Relaxed structures from a DFT study of these cases:
- (cyclopentadienyl)tris(dimethylamido)hafnium adsorbed on a full inhibitor layer of 1,2,4-triazole (bound by triazole → C2H2N3* + ½ H2; 5.4 per nm²) on bare Cu(111)
- the reaction HfCp(NMe2)3 → C11H22HfN3* + H* (by C-H scission; HfCp(NMe2)3 = (cyclopentadienyl)tris(dimethylamido)hafnium) at a full inhibitor layer of 1,2,4-triazole (bound by triazole → C2H2N3* + ½ H2; 5.4 per nm²) on bare Cu(111)
- the reaction HfCp(NMe2)3 → Hf(C5H5)(NMe2)2* + NMe2* (HfCp(NMe2)3 = (cyclopentadienyl)tris(dimethylamido)hafnium) at a full inhibitor layer of 1,2,4-triazole (bound by triazole → C2H2N3* + ½ H2; 5.4 per nm²) on bare Cu(111)
- the reaction [C2H2N3]* + HfCp(NMe2)3 → NMe2* + [C2H2N3]Hf(C5H5)(NMe2)2* (HfCp(NMe2)3 = (cyclopentadienyl)tris(dimethylamido)hafnium) at a full inhibitor layer of 1,2,4-triazole (bound by triazole → C2H2N3* + ½ H2; 5.4 per nm²) on bare Cu(111)
- (cyclopentadienyl)tris(dimethylamido)hafnium adsorbed on a full inhibitor layer of 1,2,4-triazole (bound by triazole → C2H2N3* + ½ H2; 5.4 per nm²), less one molecule per cell, on bare Cu(111)
- the reaction HfCp(NMe2)3 → C11H22HfN3* + H* (by C-H scission; HfCp(NMe2)3 = (cyclopentadienyl)tris(dimethylamido)hafnium) at a full inhibitor layer of 1,2,4-triazole (bound by triazole → C2H2N3* + ½ H2; 5.4 per nm²), less one molecule per cell, on bare Cu(111)

They can include metastable forms and reference structures, such as a clean host or a free molecule. Learned potentials proposed many of the starting structures, and made any amorphous part.

A slab (C16Cu108H16N24), relaxed in r2SCAN+rVV10 with the first 54 atoms held:
164
Lattice="13.0813 0 0 -6.5407 11.3288 0 0 0 25" pbc="T T F"
Cu 2.907 0 6
Cu 7.267 0 6
Cu 11.628 0 6
Cu 0.727 1.259 6
Cu 5.087 1.259 6
Cu 9.448 1.259 6
Cu -1.454 2.518 6
Cu 2.907 2.518 6
Cu 7.267 2.518 6
Cu 0.727 3.776 6
Cu 5.087 3.776 6
Cu 9.448 3.776 6
Cu -1.454 5.035 6
Cu 2.907 5.035 6
Cu 7.267 5.035 6
Cu -3.634 6.294 6
Cu 0.727 6.294 6
Cu 5.087 6.294 6
Cu -1.454 7.553 6
Cu 2.907 7.553 6
Cu 7.267 7.553 6
Cu -3.634 8.811 6
Cu 0.727 8.811 6
Cu 5.087 8.811 6
Cu -5.814 10.07 6
Cu -1.453 10.07 6
Cu 2.907 10.07 6
Cu 1.454 0 8.056
Cu 5.814 0 8.056
Cu 10.174 0 8.056
Cu -0.727 1.259 8.056
Cu 3.634 1.259 8.056
Cu 7.994 1.259 8.056
Cu 1.454 2.518 8.056
Cu 5.814 2.518 8.056
Cu 10.174 2.518 8.056
Cu -0.727 3.776 8.056
Cu 3.634 3.776 8.056
Cu 7.994 3.776 8.056
Cu -2.907 5.035 8.056
Cu 1.454 5.035 8.056
Cu 5.814 5.035 8.056
Cu -0.727 6.294 8.056
Cu 3.634 6.294 8.056
Cu 7.994 6.294 8.056
Cu -2.907 7.553 8.056
Cu 1.454 7.553 8.056
Cu 5.814 7.553 8.056
Cu -5.087 8.811 8.056
Cu -0.727 8.811 8.056
Cu 3.634 8.811 8.056
Cu -2.907 10.07 8.056
Cu 1.454 10.07 8.056
Cu 5.814 10.07 8.056
Cu 10.891 3.75 10.046
Cu 8.696 0.001 10.113
Cu 2.192 1.217 10.138
Cu 10.89 1.22 10.098
Cu 6.533 1.252 10.069
Cu 0.017 2.495 10.061
Cu 4.336 2.528 10.095
Cu 8.718 2.509 10.098
Cu 2.194 3.773 10.131
Cu 0.02 5.031 10.055
Cu 8.67 5.009 10.106
Cu -2.213 6.267 10.064
Cu 8.689 7.511 10.144
Cu 0.006 7.551 10.084
Cu -2.201 8.796 10.055
Cu 2.166 8.776 10.104
Cu 6.535 8.788 10.148
Cu -4.358 10.048 10.136
Cu 4.349 10.036 10.089
Cu 0 10.076 10.111
Cu -2.211 11.318 10.08
Cu 6.533 11.29 10.082
Cu 6.503 3.777 10.155
Cu 4.33 5.024 10.203
Cu 2.196 6.286 10.185
Cu 6.519 6.268 10.167
Cu 4.356 7.545 10.182
Cu 5.072 1.243 12.022
Cu -1.421 4.994 12.017
Cu -1.497 7.517 12.029
Cu 11.583 0.001 12.112
Cu 0.689 1.242 12.085
Cu 9.525 1.275 12.149
Cu -1.404 2.498 12.063
Cu 7.258 2.49 12.09
Cu 0.681 3.728 12.085
Cu 9.535 3.724 12.082
Cu 0.613 6.317 12.108
Cu -3.621 8.672 12.119
Cu 0.602 8.848 12.137
Cu -5.706 10.1 12.139
Cu -1.494 10.064 12.052
Cu 2.85 10.079 12.051
Cu 7.188 0.019 12.199
Cu 2.808 2.455 12.161
Cu 5.079 3.72 12.235
Cu 5.012 6.247 12.208
Cu 9.483 6.193 12.152
Cu 2.901 7.589 12.248
Cu 7.274 7.551 12.208
Cu 5.06 8.873 12.211
Cu 2.829 5.007 12.314
Cu 7.223 4.973 12.258
Cu -3.575 11.318 12.3
N 9.401 4.778 13.771
N 5.349 10.274 13.86
N 7.57 0.898 13.958
N 8.883 1.329 13.986
N 3.387 2.519 14.012
N 0.818 5.912 13.974
N 1.217 8.927 13.964
N -3.296 9.087 13.975
N 6.721 10.433 13.964
N 4.629 3.109 14.079
N 8.069 4.774 14.149
N 5.536 6.572 14.051
N 6.62 7.416 14.069
N 2.476 8.37 14.053
N -3.078 10.436 14.125
N 1.97 5.187 14.158
H -1.885 4.792 14.916
C 10.115 4.813 14.915
C -2.958 8.517 15.132
C 4.862 10.631 15.067
C 7.144 1.002 15.221
C 0.296 6.108 15.184
C 0.851 9.218 15.212
C -6.145 10.858 15.202
C 9.128 1.664 15.252
C 3.068 2.187 15.256
C 5.212 6.371 15.326
H -0.604 6.682 15.344
H -3.046 7.453 15.305
H 3.808 10.621 15.294
C 4.968 3.062 15.369
C 6.854 7.666 15.358
C 2.762 8.381 15.362
C -2.624 10.566 15.382
H 6.15 0.718 15.52
H 2.118 1.745 15.512
C 8.101 4.821 15.478
C 2.042 5.005 15.483
H -0.115 9.63 15.456
H 10.086 2.035 15.583
H 4.38 5.755 15.62
H -5.153 11.034 15.587
H 5.914 3.418 15.738
H 7.654 8.301 15.697
H 4.154 0.187 15.831
H 3.7 8.036 15.763
N 5.811 10.993 15.921
H 2.836 4.465 15.969
N 9.347 4.851 15.99
N -2.544 9.405 16.04
N 8.071 1.475 16.052
N 4.03 2.496 16.138
H 7.221 4.871 16.095
N 1.787 8.903 16.109
N 1.027 5.554 16.152
N 5.999 7.039 16.174

A slab (C25Cu108H37HfN24), relaxed in r2SCAN+rVV10 with the first 54 atoms held:
195
Lattice="13.0813 0 0 -6.5407 11.3288 0 0 0 30" pbc="T T F"
Cu 2.907 0 6
Cu 7.267 0 6
Cu 11.628 0 6
Cu 0.727 1.259 6
Cu 5.087 1.259 6
Cu 9.448 1.259 6
Cu -1.454 2.518 6
Cu 2.907 2.518 6
Cu 7.267 2.518 6
Cu 0.727 3.776 6
Cu 5.087 3.776 6
Cu 9.448 3.776 6
Cu -1.454 5.035 6
Cu 2.907 5.035 6
Cu 7.267 5.035 6
Cu -3.634 6.294 6
Cu 0.727 6.294 6
Cu 5.087 6.294 6
Cu -1.454 7.553 6
Cu 2.907 7.553 6
Cu 7.267 7.553 6
Cu -3.634 8.811 6
Cu 0.727 8.811 6
Cu 5.087 8.811 6
Cu -5.814 10.07 6
Cu -1.453 10.07 6
Cu 2.907 10.07 6
Cu 1.454 0 8.056
Cu 5.814 0 8.056
Cu 10.174 0 8.056
Cu -0.727 1.259 8.056
Cu 3.634 1.259 8.056
Cu 7.994 1.259 8.056
Cu 1.454 2.518 8.056
Cu 5.814 2.518 8.056
Cu 10.174 2.518 8.056
Cu -0.727 3.776 8.056
Cu 3.634 3.776 8.056
Cu 7.994 3.776 8.056
Cu -2.907 5.035 8.056
Cu 1.454 5.035 8.056
Cu 5.814 5.035 8.056
Cu -0.727 6.294 8.056
Cu 3.634 6.294 8.056
Cu 7.994 6.294 8.056
Cu -2.907 7.553 8.056
Cu 1.454 7.553 8.056
Cu 5.814 7.553 8.056
Cu -5.087 8.811 8.056
Cu -0.727 8.811 8.056
Cu 3.634 8.811 8.056
Cu -2.907 10.07 8.056
Cu 1.454 10.07 8.056
Cu 5.814 10.07 8.056
Cu 8.724 0.007 10.08
Cu 2.174 1.255 10.094
Cu 6.535 1.26 10.075
Cu -0.036 2.495 10.088
Cu 4.337 2.526 10.121
Cu 2.173 3.744 10.079
Cu 6.515 3.738 10.139
Cu -0.021 5.04 10.136
Cu 4.369 5.012 10.077
Cu 8.727 4.999 10.082
Cu -2.178 6.275 10.075
Cu 2.161 6.269 10.073
Cu 6.55 6.289 10.079
Cu 0.016 7.54 10.121
Cu 4.35 7.555 10.079
Cu 8.704 7.55 10.144
Cu -2.197 8.818 10.123
Cu 2.15 8.805 10.081
Cu 6.517 8.769 10.129
Cu -4.36 10.031 10.088
Cu -0.023 10.041 10.149
Cu 4.38 10.055 10.137
Cu -2.178 11.297 10.094
Cu 6.519 11.301 10.073
Cu 10.891 1.244 10.168
Cu 8.716 2.503 10.166
Cu 10.894 3.759 10.169
Cu 5.045 1.247 12.049
Cu 2.907 5.012 12.043
Cu 5.065 6.272 12.044
Cu 2.904 7.523 12.048
Cu -1.443 7.565 12.042
Cu 7.256 0.011 12.062
Cu 0.721 1.194 12.068
Cu 0.732 3.739 12.061
Cu 7.255 5.026 12.061
Cu 9.456 6.273 12.062
Cu 2.887 10.045 12.06
Cu 7.287 10.024 12.056
Cu -3.665 11.294 12.068
Cu 9.486 1.188 12.202
Cu 2.832 2.431 12.193
Cu 7.167 2.517 12.198
Cu -1.429 2.562 12.207
Cu 9.374 3.746 12.201
Cu 5.079 3.823 12.245
Cu -1.409 5.094 12.205
Cu 0.774 6.222 12.203
Cu 7.29 7.48 12.223
Cu -3.65 8.765 12.234
Cu 5.017 8.776 12.225
Cu 0.729 8.863 12.215
Cu 5.12 11.229 12.204
Cu -1.438 10.133 12.272
N 12.088 0.559 14.019
N 8.768 1.247 14.049
N 7.526 1.832 14.013
N 3.222 2.902 14.046
N 9.784 4.322 14.05
N -2.202 5.153 14.02
N 1.038 6.854 14.046
N 11.922 1.922 14.062
N 4.343 3.701 14.09
N 6.618 7.562 14.083
N 0.913 8.224 14.069
N 5.433 8.261 14.092
N -3.089 9.005 14.121
N -1.987 9.826 14.185
C 12.48 0.202 15.247
C 6.977 1.597 15.208
C 2.651 3.006 15.245
C -2.114 5.683 15.244
C 8.88 0.715 15.266
C -0.873 2.28 15.313
C 4.354 4.228 15.319
C 9.305 4.4 15.289
C 1.434 6.503 15.272
C 6.697 6.979 15.282
C 4.895 8.043 15.296
C 1.232 8.592 15.31
C -3.423 8.735 15.373
H 5.988 1.947 15.467
H 1.754 2.465 15.509
H -1.343 6.388 15.521
C -1.74 10.002 15.477
H 6.147 10.504 15.506
H 9.769 0.195 15.591
H 8.444 3.836 15.615
H 1.634 5.481 15.559
H 7.524 6.342 15.562
H -4.253 8.104 15.629
H 3.942 8.454 15.595
H 1.221 9.622 15.635
H -0.927 3.304 15.652
H 5.109 4.921 15.656
H -0.939 10.616 15.861
N 7.787 0.908 16.022
N -0.521 1.24 16.087
N 3.326 3.816 16.07
N 10.009 5.237 16.067
N 5.656 7.263 16.073
N 1.56 7.554 16.09
N -2.613 9.336 16.261
H 3.782 1.021 16.395
H 2.426 0.119 17.078
H 7.662 9.244 17.172
C 3.276 0.755 17.34
H 8.948 6.877 17.563
H 2.88 1.691 17.756
H -0.13 6.516 17.847
H 5.888 1.277 17.863
C -5.031 8.866 18.105
H 1.022 8.536 18.226
N 4.172 0.104 18.266
H -1.843 6.337 18.277
C -4.372 7.624 18.307
C -0.899 6.79 18.582
C 5.212 1.018 18.69
N -1.012 8.229 18.694
Hf -2.652 9.447 18.739
C 0.286 8.822 18.983
H 0.223 9.913 19.013
H 4.789 1.96 19.071
C -5.125 9.527 19.348
H 5.819 0.572 19.478
H -0.59 6.336 19.538
H -5.565 10.499 19.518
C -4.075 7.517 19.683
H 0.671 8.486 19.958
H -3.561 6.694 20.156
C -4.534 8.69 20.323
H 3.596 0.592 20.699
N -2.072 10.021 20.744
H -1.269 8.146 21.209
H -4.451 8.91 21.376
C -2.523 11.213 21.41
C -1.543 9.081 21.695
H 4.835 0.377 21.959
H -0.652 9.484 22.202
H -3.296 10.979 22.163
H -2.271 8.858 22.494

A slab (C25Cu108H37HfN24), relaxed in r2SCAN+rVV10 with the first 54 atoms held:
195
Lattice="13.0813 0 0 -6.5407 11.3288 0 0 0 30" pbc="T T F"
Cu 2.907 0 6
Cu 7.267 0 6
Cu 11.628 0 6
Cu 0.727 1.259 6
Cu 5.087 1.259 6
Cu 9.448 1.259 6
Cu -1.454 2.518 6
Cu 2.907 2.518 6
Cu 7.267 2.518 6
Cu 0.727 3.776 6
Cu 5.087 3.776 6
Cu 9.448 3.776 6
Cu -1.454 5.035 6
Cu 2.907 5.035 6
Cu 7.267 5.035 6
Cu -3.634 6.294 6
Cu 0.727 6.294 6
Cu 5.087 6.294 6
Cu -1.454 7.553 6
Cu 2.907 7.553 6
Cu 7.267 7.553 6
Cu -3.634 8.811 6
Cu 0.727 8.811 6
Cu 5.087 8.811 6
Cu -5.814 10.07 6
Cu -1.453 10.07 6
Cu 2.907 10.07 6
Cu 1.454 0 8.056
Cu 5.814 0 8.056
Cu 10.174 0 8.056
Cu -0.727 1.259 8.056
Cu 3.634 1.259 8.056
Cu 7.994 1.259 8.056
Cu 1.454 2.518 8.056
Cu 5.814 2.518 8.056
Cu 10.174 2.518 8.056
Cu -0.727 3.776 8.056
Cu 3.634 3.776 8.056
Cu 7.994 3.776 8.056
Cu -2.907 5.035 8.056
Cu 1.454 5.035 8.056
Cu 5.814 5.035 8.056
Cu -0.727 6.294 8.056
Cu 3.634 6.294 8.056
Cu 7.994 6.294 8.056
Cu -2.907 7.553 8.056
Cu 1.454 7.553 8.056
Cu 5.814 7.553 8.056
Cu -5.087 8.811 8.056
Cu -0.727 8.811 8.056
Cu 3.634 8.811 8.056
Cu -2.907 10.07 8.056
Cu 1.454 10.07 8.056
Cu 5.814 10.07 8.056
Cu 8.721 0.007 10.086
Cu 2.186 1.235 10.147
Cu 6.529 1.261 10.071
Cu -0.033 2.498 10.078
Cu 4.337 2.528 10.131
Cu 2.173 3.739 10.077
Cu 6.514 3.738 10.142
Cu -0.018 5.046 10.136
Cu 4.369 5.01 10.081
Cu 8.721 4.998 10.081
Cu -2.18 6.268 10.07
Cu 2.158 6.269 10.076
Cu 6.549 6.293 10.082
Cu 0.018 7.536 10.12
Cu 4.351 7.555 10.082
Cu 8.706 7.558 10.142
Cu -2.207 8.795 10.088
Cu 2.152 8.801 10.085
Cu 6.518 8.774 10.125
Cu 0 10.045 10.093
Cu -4.346 10.053 10.133
Cu 4.377 10.052 10.142
Cu -2.216 11.318 10.089
Cu 6.522 11.303 10.074
Cu 10.89 1.243 10.159
Cu 8.712 2.501 10.164
Cu 10.889 3.759 10.158
Cu 2.902 5.025 12.041
Cu 5.062 6.272 12.049
Cu -1.447 7.558 12.042
Cu 7.271 10.024 12.047
Cu 0.701 1.216 12.061
Cu 5.04 1.227 12.055
Cu 0.727 3.754 12.056
Cu 7.247 5.031 12.065
Cu 9.455 6.262 12.056
Cu 2.891 7.527 12.052
Cu 2.872 10.036 12.067
Cu -1.468 10.081 12.062
Cu 0.678 11.326 12.062
Cu 9.477 1.176 12.192
Cu 2.828 2.483 12.204
Cu 7.163 2.506 12.195
Cu -1.441 2.568 12.178
Cu 9.359 3.742 12.199
Cu -1.407 5.09 12.182
Cu 0.776 6.241 12.238
Cu 7.309 7.498 12.202
Cu 5.008 8.763 12.246
Cu 0.683 8.878 12.208
Cu 5.107 11.222 12.198
Cu 5.078 3.816 12.256
Cu -3.59 8.734 12.255
Cu -3.664 11.322 12.281
N 12.055 0.579 14.004
N 8.791 1.244 14.047
N 7.541 1.813 14
N 11.925 1.945 14.027
N -2.168 5.091 13.995
N 3.207 2.947 14.075
N 4.38 3.665 14.122
N 9.79 4.306 14.054
N 1.025 6.932 14.086
N 6.711 7.633 14.071
N 5.459 8.202 14.105
N 0.793 8.29 14.077
N -3.481 9.312 14.172
N -3.618 10.683 14.196
C 12.432 0.228 15.234
C 7.012 1.629 15.211
C -2.025 5.618 15.212
C 6.855 7.007 15.239
C 8.923 0.773 15.286
C -0.861 2.314 15.271
C 2.641 3.095 15.273
C 4.43 4.189 15.35
C 9.347 4.408 15.306
C 1.503 6.659 15.304
C 4.944 7.868 15.294
C 1.141 8.726 15.288
C -3.356 8.929 15.435
H 6.021 1.975 15.458
H 1.695 2.64 15.529
H -1.21 6.284 15.452
H 7.756 6.469 15.501
H 6.056 10.527 15.508
C -3.573 11.033 15.473
H 9.817 0.272 15.624
H -0.887 3.343 15.595
H 1.799 5.667 15.612
H 3.956 8.168 15.614
H 1.06 9.765 15.576
H 8.472 3.879 15.655
H 5.232 4.828 15.686
H 2.881 0.716 15.828
H -3.236 7.904 15.75
N 7.839 0.992 16.048
N 5.785 7.132 16.034
N -0.537 1.277 16.059
N 3.373 3.85 16.103
N -2.978 5.219 16.065
N 1.583 7.745 16.085
N -3.406 9.973 16.287
H 7.089 9.284 16.735
H -1.072 9.084 16.955
H 5.197 0.12 17.097
H 4.709 1.834 17.116
H -0.975 7.327 17.185
C 4.83 0.93 17.731
C -1.108 8.288 17.702
C 7.185 9.421 17.798
H 0.297 0.274 18.069
H -0.22 8.397 18.345
N 3.591 0.586 18.384
H 5.626 1.158 18.458
H 7.628 7.349 18.467
N -2.333 8.319 18.457
C -6.021 10.639 18.506
H 3 2.599 18.577
C 7.479 8.389 18.714
Hf -3.599 9.944 18.711
H -2.362 6.241 18.805
C 3.122 1.695 19.188
C -2.386 7.187 19.362
H 2.167 1.462 19.658
H -0.941 10.298 19.658
C -5.782 10.36 19.869
H 3.839 1.941 19.988
H -3.293 7.205 19.965
C 7.564 8.971 19.997
H -1.528 7.191 20.053
N -2.794 10.188 20.66
C -1.366 10.411 20.656
H -5.806 11.079 20.673
H 7.785 8.446 20.915
H 5.424 0.093 21.016
H -0.85 9.7 21.318
C -3.304 10.347 21.994
H -4.366 10.128 22.056
H 3.395 0.046 22.361
H -2.777 9.686 22.701

A slab (C14Cu108H14N21), relaxed in r2SCAN+rVV10 with the first 54 atoms held:
157
Lattice="13.0813 0 0 -6.5407 11.3288 0 0 0 25" pbc="T T F"
Cu 2.907 0 6
Cu 7.267 0 6
Cu 11.628 0 6
Cu 0.727 1.259 6
Cu 5.087 1.259 6
Cu 9.448 1.259 6
Cu -1.454 2.518 6
Cu 2.907 2.518 6
Cu 7.267 2.518 6
Cu 0.727 3.776 6
Cu 5.087 3.776 6
Cu 9.448 3.776 6
Cu -1.454 5.035 6
Cu 2.907 5.035 6
Cu 7.267 5.035 6
Cu -3.634 6.294 6
Cu 0.727 6.294 6
Cu 5.087 6.294 6
Cu -1.454 7.553 6
Cu 2.907 7.553 6
Cu 7.267 7.553 6
Cu -3.634 8.811 6
Cu 0.727 8.811 6
Cu 5.087 8.811 6
Cu -5.814 10.07 6
Cu -1.453 10.07 6
Cu 2.907 10.07 6
Cu 1.454 0 8.056
Cu 5.814 0 8.056
Cu 10.174 0 8.056
Cu -0.727 1.259 8.056
Cu 3.634 1.259 8.056
Cu 7.994 1.259 8.056
Cu 1.454 2.518 8.056
Cu 5.814 2.518 8.056
Cu 10.174 2.518 8.056
Cu -0.727 3.776 8.056
Cu 3.634 3.776 8.056
Cu 7.994 3.776 8.056
Cu -2.907 5.035 8.056
Cu 1.454 5.035 8.056
Cu 5.814 5.035 8.056
Cu -0.727 6.294 8.056
Cu 3.634 6.294 8.056
Cu 7.994 6.294 8.056
Cu -2.907 7.553 8.056
Cu 1.454 7.553 8.056
Cu 5.814 7.553 8.056
Cu -5.087 8.811 8.056
Cu -0.727 8.811 8.056
Cu 3.634 8.811 8.056
Cu -2.907 10.07 8.056
Cu 1.454 10.07 8.056
Cu 5.814 10.07 8.056
Cu 8.719 0.008 10.086
Cu 6.53 1.26 10.073
Cu -0.033 2.493 10.087
Cu 4.334 2.529 10.125
Cu 2.171 3.74 10.081
Cu 6.519 3.736 10.139
Cu -0.019 5.042 10.14
Cu 4.369 5.016 10.078
Cu 8.722 4.997 10.078
Cu -2.179 6.266 10.08
Cu 2.159 6.268 10.076
Cu 6.547 6.293 10.088
Cu 0.015 7.536 10.12
Cu 8.7 7.549 10.142
Cu 4.343 7.55 10.079
Cu -2.201 8.793 10.081
Cu 2.148 8.8 10.09
Cu 6.517 8.772 10.125
Cu -0.002 10.049 10.102
Cu -4.347 10.053 10.117
Cu 4.372 10.055 10.134
Cu -2.211 11.319 10.08
Cu 6.528 11.301 10.075
Cu 2.18 1.242 10.154
Cu 10.892 1.243 10.161
Cu 8.713 2.5 10.165
Cu 10.893 3.756 10.167
Cu 5.042 1.241 12.047
Cu 2.905 5.022 12.044
Cu 7.282 10.01 12.046
Cu 7.217 0.005 12.077
Cu 0.699 1.207 12.088
Cu 0.726 3.747 12.063
Cu 7.254 5.031 12.066
Cu 5.061 6.279 12.058
Cu 9.455 6.253 12.064
Cu 2.876 7.527 12.063
Cu -1.444 7.552 12.05
Cu 2.866 10.04 12.066
Cu -1.474 10.083 12.066
Cu 2.885 0.011 12.231
Cu 9.49 1.176 12.189
Cu 2.832 2.494 12.223
Cu 7.168 2.507 12.207
Cu -1.448 2.564 12.202
Cu 9.363 3.74 12.195
Cu 5.092 3.825 12.221
Cu -1.4 5.087 12.207
Cu 0.783 6.232 12.226
Cu 7.303 7.488 12.234
Cu -3.601 8.721 12.203
Cu 4.992 8.763 12.208
Cu 0.675 8.884 12.213
Cu 5.114 11.211 12.19
N 12.234 0.555 13.954
N 8.781 1.189 14.023
N 7.515 1.73 13.993
N -1.103 1.908 14.035
N 9.773 4.324 14.029
N -2.152 5.069 14.026
N 3.262 2.99 14.081
N 4.415 3.743 14.069
N 1.034 6.933 14.055
N 6.662 7.685 14.092
N 5.39 8.214 14.05
N 0.68 8.266 14.072
N -3.393 9.326 14.051
N -3.449 10.703 14.084
C 12.702 0.2 15.16
C 7.006 1.522 15.214
C 8.937 0.708 15.256
C -0.784 2.255 15.281
C 2.75 3.136 15.306
C 4.503 4.287 15.287
C 9.276 4.435 15.262
C -2.046 5.576 15.259
C 1.382 6.639 15.313
C 4.907 8.099 15.292
C 0.827 8.665 15.337
C -3.161 8.944 15.309
C 6.847 7.302 15.357
H 6.455 10.516 15.396
C -3.246 11.035 15.362
H 6.013 1.846 15.49
H 9.849 0.227 15.58
H 1.839 2.646 15.62
H -0.89 3.265 15.648
H 8.366 3.938 15.566
H 5.306 4.95 15.578
H 1.727 5.661 15.615
H -1.221 6.206 15.56
H -3.071 7.909 15.597
H 3.914 8.424 15.568
H 3.303 0.729 15.702
H 7.765 6.847 15.702
H 0.614 9.674 15.663
N 7.859 0.898 16.029
N -0.331 1.226 16.012
N 3.495 3.926 16.089
N 10.03 5.204 16.059
N 5.785 7.544 16.135
N 1.26 7.684 16.139
N -3.068 9.974 16.154

A slab (C25Cu108H37HfN24, net moment 0.8 μB), relaxed in r2SCAN+rVV10 with the first 54 atoms held:
195
Lattice="13.0813 0 0 -6.5407 11.3288 0 0 0 30" pbc="T T F"
Cu 2.907 0 6
Cu 7.267 0 6
Cu 11.628 0 6
Cu 0.727 1.259 6
Cu 5.087 1.259 6
Cu 9.448 1.259 6
Cu -1.454 2.518 6
Cu 2.907 2.518 6
Cu 7.267 2.518 6
Cu 0.727 3.776 6
Cu 5.087 3.776 6
Cu 9.448 3.776 6
Cu -1.454 5.035 6
Cu 2.907 5.035 6
Cu 7.267 5.035 6
Cu -3.634 6.294 6
Cu 0.727 6.294 6
Cu 5.087 6.294 6
Cu -1.454 7.553 6
Cu 2.907 7.553 6
Cu 7.267 7.553 6
Cu -3.634 8.811 6
Cu 0.727 8.811 6
Cu 5.087 8.811 6
Cu -5.814 10.07 6
Cu -1.453 10.07 6
Cu 2.907 10.07 6
Cu 1.454 0 8.056
Cu 5.814 0 8.056
Cu 10.174 0 8.056
Cu -0.727 1.259 8.056
Cu 3.634 1.259 8.056
Cu 7.994 1.259 8.056
Cu 1.454 2.518 8.056
Cu 5.814 2.518 8.056
Cu 10.174 2.518 8.056
Cu -0.727 3.776 8.056
Cu 3.634 3.776 8.056
Cu 7.994 3.776 8.056
Cu -2.907 5.035 8.056
Cu 1.454 5.035 8.056
Cu 5.814 5.035 8.056
Cu -0.727 6.294 8.056
Cu 3.634 6.294 8.056
Cu 7.994 6.294 8.056
Cu -2.907 7.553 8.056
Cu 1.454 7.553 8.056
Cu 5.814 7.553 8.056
Cu -5.087 8.811 8.056
Cu -0.727 8.811 8.056
Cu 3.634 8.811 8.056
Cu -2.907 10.07 8.056
Cu 1.454 10.07 8.056
Cu 5.814 10.07 8.056
Cu 8.722 0.007 10.087
Cu 2.187 1.235 10.145
Cu 6.529 1.261 10.07
Cu -0.034 2.499 10.078
Cu 4.337 2.529 10.131
Cu 2.172 3.739 10.076
Cu 6.514 3.737 10.142
Cu -0.018 5.046 10.136
Cu 4.369 5.01 10.08
Cu 8.721 4.997 10.081
Cu -2.18 6.268 10.07
Cu 2.158 6.269 10.075
Cu 6.549 6.292 10.081
Cu 0.018 7.537 10.121
Cu 4.352 7.555 10.082
Cu 8.705 7.558 10.141
Cu -2.207 8.795 10.088
Cu 2.152 8.801 10.085
Cu 6.517 8.774 10.125
Cu 0 10.044 10.092
Cu -4.346 10.054 10.133
Cu 4.377 10.051 10.143
Cu -2.215 11.318 10.088
Cu 6.521 11.304 10.074
Cu 10.889 1.243 10.162
Cu 8.712 2.501 10.165
Cu 10.888 3.758 10.159
Cu 2.901 5.026 12.039
Cu 5.062 6.272 12.047
Cu -1.448 7.558 12.042
Cu 7.27 10.026 12.046
Cu 0.702 1.217 12.058
Cu 5.04 1.227 12.053
Cu 0.726 3.754 12.055
Cu 7.247 5.032 12.065
Cu 9.454 6.264 12.055
Cu 2.891 7.527 12.05
Cu 2.872 10.035 12.067
Cu -1.467 10.08 12.06
Cu 0.678 11.325 12.06
Cu 9.474 1.176 12.198
Cu 2.828 2.484 12.204
Cu 7.163 2.506 12.195
Cu -1.441 2.565 12.181
Cu 9.359 3.743 12.2
Cu -1.409 5.089 12.182
Cu 0.775 6.24 12.238
Cu 7.309 7.499 12.202
Cu 5.009 8.762 12.25
Cu 0.684 8.876 12.21
Cu 5.107 11.222 12.2
Cu 5.078 3.817 12.257
Cu -3.591 8.737 12.256
Cu -3.662 11.322 12.278
N 12.043 0.575 14.012
N 7.536 1.82 14.006
N 11.918 1.941 14.036
N -2.164 5.083 13.998
N 8.783 1.249 14.057
N 3.205 2.951 14.077
N 4.379 3.664 14.127
N 9.793 4.301 14.059
N 1.023 6.927 14.089
N 6.715 7.633 14.074
N 5.462 8.2 14.112
N 0.799 8.284 14.081
N -3.482 9.32 14.181
N -3.609 10.691 14.201
C 12.422 0.223 15.241
C 6.999 1.63 15.213
C -2.02 5.614 15.212
C 6.861 7.002 15.239
C 8.909 0.772 15.295
C -0.864 2.309 15.279
C 2.643 3.091 15.277
C 9.349 4.408 15.31
C 1.5 6.65 15.307
C 4.95 7.862 15.301
C 1.15 8.719 15.291
C 4.435 4.178 15.358
H -1.202 6.279 15.447
C -3.361 8.938 15.442
H 6.007 1.976 15.454
H 1.695 2.638 15.531
H 7.762 6.462 15.496
H 6.044 10.521 15.512
C -3.563 11.046 15.475
H 9.801 0.268 15.634
H -0.886 3.339 15.602
H 1.79 5.655 15.614
H 3.962 8.158 15.622
H 1.075 9.758 15.578
H 8.473 3.883 15.66
H 5.24 4.813 15.696
H 2.897 0.732 15.822
H -3.248 7.912 15.76
N 5.793 7.123 16.037
N 7.821 0.989 16.052
N -0.542 1.271 16.066
N 3.38 3.835 16.113
N -2.974 5.221 16.067
N 1.586 7.735 16.089
N -3.405 9.986 16.294
H 7.066 9.249 16.757
H -1.058 9.12 16.96
H -0.991 7.359 17.146
H 5.221 0.13 17.19
H 4.727 1.843 17.17
C -1.098 8.308 17.688
C 4.829 0.948 17.799
C 7.181 9.408 17.815
H 0.276 0.262 18.047
H -0.202 8.387 18.322
N 3.564 0.611 18.408
H 2.963 2.625 18.509
H 7.653 7.353 18.515
N -2.316 8.342 18.46
C -6.027 10.639 18.501
H 5.594 1.188 18.553
C 7.499 8.396 18.746
Hf -3.595 9.938 18.676
H -2.355 6.257 18.78
C 3.047 1.739 19.152
C -2.365 7.196 19.351
H 2.067 1.517 19.572
H -0.88 10.232 19.636
C -5.763 10.39 19.864
H 3.72 2.01 19.982
H -3.266 7.21 19.966
H -1.5 7.185 20.032
C 7.601 9.005 20.017
N -2.736 10.239 20.632
C -1.304 10.432 20.62
H -5.785 11.125 20.653
H 5.502 0.134 20.903
H 7.839 8.502 20.942
H -0.812 9.765 21.342
C -3.257 10.528 21.941
H -4.313 10.286 22.02
H 3.41 0.265 22.192
H -2.712 9.963 22.71
